Relaxed crystal structures

Rb6W2MoO12 (C2/m), relaxed in r2SCAN:
{"group": "C2/m", "cell": {"a": 12.871, "b": 18.766, "c": 7.86, "beta": 115.68}, "sites": [["Rb", "4i", 0.5106, 0, 0.2372], ["Rb", "8j", 0.5108, 0.3337, 0.2374], ["Rb", "4i", 0.844, 0, 0.2538], ["Rb", "8j", 0.844, 0.3338, 0.2557], ["Mo", "4i", 0.174, 0, 0.2227], ["W", "8j", 0.1739, 0.3332, 0.2222], ["O", "4i", 0.3241, 0, 0.3736], ["O", "8j", 0.3248, 0.3333, 0.3743], ["O", "4i", 0.0902, 0, 0.3519], ["O", "8j", 0.0895, 0.3334, 0.3519], ["O", "8j", 0.1422, 0.077, 0.0791], ["O", "8j", 0.142, 0.2557, 0.0778], ["O", "8j", 0.142, 0.4107, 0.0775]]}

Cs2MoO4 (Fddd), relaxed in r2SCAN:
{"group": "Fddd", "origin": 2, "cell": {"a": 7.499, "b": 15.573, "c": 11.96}, "sites": [["Cs", "16g", 0.125, 0.125, 0.4475], ["Mo", "8a", 0.125, 0.125, 0.125], ["O", "32h", 0.9889, 0.0609, 0.2127]]}

Cs2MoO4 (Pnma), relaxed in r2SCAN:
{"group": "Pnma", "cell": {"a": 14.161, "b": 8.605, "c": 6.227}, "sites": [["Cs", "4a", 0, 0, 0], ["Cs", "4c", 0.2863, 0.25, 0.9918], ["Mo", "4c", 0.1012, 0.25, 0.4469], ["O", "4c", 0.0992, 0.25, 0.7325], ["O", "4c", 0.985, 0.25, 0.341], ["O", "8d", 0.1593, 0.0841, 0.3439]]}

Cs4MoRe2O12 (I-42d), relaxed in r2SCAN:
{"group": "I-42d", "cell": {"a": 12.212, "c": 12.255}, "sites": [["Cs", "16e", 0.9376, 0.1927, 0.2945], ["Mo", "4a", 0, 0, 0], ["Re", "8d", 0.6139, 0.25, 0.125], ["O", "16e", 0.9064, 0.0742, 0.0821], ["O", "16e", 0.6945, 0.2675, 0.24], ["O", "16e", 0.5323, 0.1357, 0.142]]}

Cs6W2MoO12 (Fddd), relaxed in r2SCAN:
{"group": "Fddd", "origin": 2, "cell": {"a": 22.534, "b": 15.594, "c": 11.997}, "sites": [["Cs", "16g", 0.125, 0.125, 0.447], ["Cs", "32h", 0.4583, 0.1249, 0.4479], ["Mo", "8a", 0.125, 0.125, 0.125], ["W", "16e", 0.4585, 0.125, 0.125], ["O", "32h", 0.1703, 0.0609, 0.2124], ["O", "32h", 0.504, 0.0604, 0.2128], ["O", "32h", 0.8372, 0.0605, 0.2129]]}

Cs6W2MoO12 (C2/m), relaxed in r2SCAN:
{"group": "C2/m", "cell": {"a": 13.511, "b": 19.513, "c": 8.231, "beta": 115.53}, "sites": [["Cs", "4i", 0.5119, 0, 0.2425], ["Cs", "8j", 0.5123, 0.3337, 0.2426], ["Cs", "4i", 0.8413, 0, 0.2574], ["Cs", "8j", 0.8411, 0.3337, 0.2592], ["Mo", "4i", 0.1705, 0, 0.2183], ["W", "8j", 0.1703, 0.3333, 0.2177], ["O", "4i", 0.3128, 0, 0.3649], ["O", "8j", 0.3134, 0.3333, 0.3654], ["O", "4i", 0.09, 0, 0.3408], ["O", "8j", 0.0892, 0.3334, 0.3407], ["O", "8j", 0.1413, 0.0743, 0.0821], ["O", "8j", 0.141, 0.2585, 0.0807], ["O", "8j", 0.141, 0.408, 0.0804]]}

Cs6W2MoO12 (C2/c), relaxed in r2SCAN:
{"group": "C2/c", "cell": {"a": 7.726, "b": 34.338, "c": 7.585, "beta": 111.9}, "sites": [["Cs", "4e", 0, 0.0098, 0.25], ["Cs", "4e", 0, 0.3439, 0.25], ["Cs", "4e", 0, 0.6774, 0.25], ["Cs", "4e", 0, 0.1214, 0.25], ["Cs", "4e", 0, 0.4549, 0.25], ["Cs", "4e", 0, 0.7885, 0.25], ["Mo", "4e", 0, 0.8988, 0.25], ["W", "4e", 0, 0.5656, 0.25], ["W", "4e", 0, 0.2323, 0.25], ["O", "8f", 0.0993, 0.0717, 0.6201], ["O", "8f", 0.0982, 0.4048, 0.6175], ["O", "8f", 0.0991, 0.7381, 0.6183], ["O", "8f", 0.1712, 0.1323, 0.9082], ["O", "8f", 0.1733, 0.4657, 0.9074], ["O", "8f", 0.1729, 0.799, 0.9082]]}

Rb6W2MoO12 (C2/m), relaxed in r2SCAN:
{"group": "C2/m", "cell": {"a": 12.877, "b": 6.253, "c": 23.595, "beta": 115.75}, "sites": [["Rb", "4i", 0.5113, 0, 0.079], ["Rb", "4i", 0.5106, 0, 0.4123], ["Rb", "4i", 0.5108, 0, 0.746], ["Rb", "4i", 0.8437, 0, 0.0846], ["Rb", "4i", 0.8445, 0, 0.4184], ["Rb", "4i", 0.8444, 0, 0.7521], ["Mo", "4i", 0.1741, 0, 0.074], ["W", "4i", 0.1743, 0, 0.4074], ["W", "4i", 0.1743, 0, 0.741], ["O", "4i", 0.3243, 0, 0.1243], ["O", "4i", 0.3253, 0, 0.458], ["O", "4i", 0.3254, 0, 0.7915], ["O", "4i", 0.0904, 0, 0.117], ["O", "4i", 0.0901, 0, 0.4508], ["O", "4i", 0.0902, 0, 0.7844], ["O", "8j", 0.1423, 0.2312, 0.0262], ["O", "8j", 0.1421, 0.2324, 0.3592], ["O", "8j", 0.1421, 0.2323, 0.6928]]}

Rb6W2MoO12 (Fddd), relaxed in r2SCAN:
{"group": "Fddd", "origin": 2, "cell": {"a": 21.52, "b": 14.855, "c": 11.51}, "sites": [["Rb", "16g", 0.125, 0.125, 0.446], ["Rb", "32h", 0.4583, 0.1249, 0.4469], ["Mo", "8a", 0.125, 0.125, 0.125], ["W", "16e", 0.4585, 0.125, 0.125], ["O", "32h", 0.1724, 0.058, 0.2165], ["O", "32h", 0.5061, 0.0575, 0.217], ["O", "32h", 0.8392, 0.0575, 0.2169]]}
